Relaxed structures: Tm on CdZnTe2(110)

The contact is strained to fit the semiconductor's face, in one or more orientations, and the learned potential PET-MAD chose the terminations. DFT then relaxed each cell, with the semiconductor's middle held.

A periodic cell with two interfaces (Cd12Te31Tm24Zn12), relaxed in r2SCAN:
79
Lattice="0 6.3763 0 -8.9355 0 0 0.8062 3.5927 43.0873" pbc="T T T"
Te -6.702 1.465 1.117
Te -2.234 1.465 1.117
Zn -4.468 6.376 1.117
Zn 0 6.376 1.117
Cd -6.702 3.188 3.351
Cd -2.234 3.188 3.351
Te -4.468 4.912 3.351
Te 0 4.912 3.351
Te -6.702 1.464 5.585
Te -2.234 1.464 5.585
Zn -4.468 6.376 5.585
Zn 0 6.376 5.585
Te -4.483 4.802 7.71
Cd -6.781 3.161 7.871
Cd -2.179 3.172 7.861
Te -0.009 4.979 7.886
Zn -4.491 6.32 9.797
Te -2.331 1.51 10.139
Te -6.657 1.504 10.157
Zn -0.033 6.409 10.241
Tm -4.481 1.94 12.273
Te -0.081 4.783 12.266
Te -4.495 5.055 12.349
Te -6.697 1.838 14.327
Te -2.25 1.883 14.253
Tm -6.988 5.028 14.377
Tm -2.044 5.073 14.495
Te -4.635 5.089 16.243
Tm -0.015 1.588 16.405
Tm -4.446 1.915 16.398
Zn -0.081 5.009 16.754
Cd -2.067 2.769 18.16
Tm -2.485 5.789 18.241
Te -6.572 2.219 18.492
Tm -6.234 5.346 18.936
Cd 0.025 6.954 19.471
Tm -3.941 8.029 20.119
Tm -0.542 4.009 20.429
Tm -3.812 4.864 21.513
Tm -6.882 2.423 21.584
Tm -1.29 7.097 22.1
Tm -7.121 5.589 22.5
Tm -4.164 8.236 23.484
Tm -1.088 3.666 23.796
Tm -4.66 5.106 24.933
Tm -7.074 8.427 25.157
Tm -1.461 6.934 25.437
Te -7.817 5.203 25.531
Tm -4.089 8.564 26.994
Tm -0.811 3.681 27.412
Te -3.326 5.569 27.582
Tm -6.348 5.188 28.212
Te -7.012 8.391 28.326
Tm -0.772 6.872 28.721
Te -2.685 2.528 29.683
Cd 0.236 4.549 30.399
Tm -5.39 8.636 30.916
Te -5.15 5.398 31.078
Cd -0.891 6.948 31.941
Tm -2.484 4.339 32.084
Te -7.757 8.73 32.857
Zn -5.912 6.781 33.339
Te -3.518 8.215 33.4
Te -1.373 5.115 35.03
Zn -8.13 3.592 35.258
Te -5.877 5.066 35.294
Zn -3.585 3.652 35.353
Cd -5.895 6.781 37.503
Cd -1.428 6.781 37.503
Te -8.129 8.505 37.503
Te -3.662 8.505 37.503
Zn -8.129 3.593 39.736
Zn -3.662 3.593 39.736
Te -5.895 5.057 39.736
Te -1.428 5.057 39.736
Cd -5.895 6.781 41.97
Cd -1.428 6.781 41.97
Te -8.129 8.505 41.97
Te -3.662 8.505 41.97
